Relaxed surfaces of LaRu2 (Fd-3m)

Miller indices refer to the conventional cell with roughly a = 7.6 Å. A slab's termination, or an adsorbate's site, needn't be the most stable one. Unless it was free, the lattice is the bulk crystal's, which may come from another functional.

A (111) slab with N added as an adsorbate (8 La, 1 N and 16 Ru atoms), relaxed in RPBE with the first 15 atoms held:
25
Lattice="5.4918 0 0 0 9.5121 0 0 0 24.6081" pbc="T T F"
Ru 4.119 2.475 7.044
La 1.373 4.189 6.999
La 4.119 8.6 7.13
Ru 0.141 1.562 8.694
Ru 2.605 1.562 8.694
Ru 4.119 4.279 8.68
Ru 0.096 6.381 8.706
Ru 2.65 6.381 8.706
Ru 1.373 8.76 8.783
La 1.373 4 10.543
La 4.119 8.694 10.464
Ru 4.119 5.521 11.005
Ru 1.373 0.821 11.103
La 4.119 2.342 11.565
La 1.373 7.159 11.644
Ru 2.797 0.201 13.389
Ru 5.442 0.204 13.378
Ru 2.882 4.858 13.424
Ru 5.35 4.859 13.423
Ru 4.113 7.1 13.36
Ru 1.375 2.282 13.507
N 4.127 8.638 14.52
La 1.348 7.635 14.993
La 4.118 2.428 15.154
Ru 1.37 4.105 15.162

A (111) slab with N added as an adsorbate (8 La, 1 N and 16 Ru atoms), relaxed in RPBE with the first 15 atoms held:
25
Lattice="5.4918 0 0 0 9.5121 0 0 0 24.6081" pbc="T T F"
Ru 4.119 2.475 7.044
La 1.373 4.189 6.999
La 4.119 8.6 7.13
Ru 0.141 1.562 8.694
Ru 2.605 1.562 8.694
Ru 4.119 4.279 8.68
Ru 0.096 6.381 8.706
Ru 2.65 6.381 8.706
Ru 1.373 8.76 8.783
La 1.373 4 10.543
La 4.119 8.694 10.464
Ru 4.119 5.521 11.005
Ru 1.373 0.821 11.103
La 4.119 2.342 11.565
La 1.373 7.159 11.644
Ru 4.117 7.216 13.309
Ru 2.902 4.87 13.438
Ru 5.335 4.869 13.437
Ru 2.795 9.506 13.351
Ru 5.443 9.507 13.352
Ru 1.372 2.342 13.597
N 1.374 0.624 14.602
La 1.37 7.41 15.037
La 4.117 2.249 15.079
Ru 1.372 4.255 15.175

A (111) slab (8 La and 16 Ru atoms), relaxed in RPBE with the first 15 atoms held:
24
Lattice="5.4918 0 0 0 9.5121 0 0 0 24.6081" pbc="T T F"
Ru 4.119 2.475 7.044
La 1.373 4.189 6.999
La 4.119 8.6 7.13
Ru 0.141 1.562 8.694
Ru 2.605 1.562 8.694
Ru 4.119 4.279 8.68
Ru 0.096 6.381 8.706
Ru 2.65 6.381 8.706
Ru 1.373 8.76 8.783
La 1.373 4 10.543
La 4.119 8.694 10.464
Ru 4.119 5.521 11.005
Ru 1.373 0.821 11.103
La 4.119 2.342 11.565
La 1.373 7.159 11.644
Ru 4.11 7.104 13.323
Ru 1.379 2.068 13.437
Ru 2.897 4.793 13.413
Ru 5.364 4.783 13.413
Ru 2.846 9.481 13.412
Ru 5.403 9.483 13.409
La 1.36 7.252 14.982
La 4.129 2.195 15.113
Ru 1.39 3.879 15.071
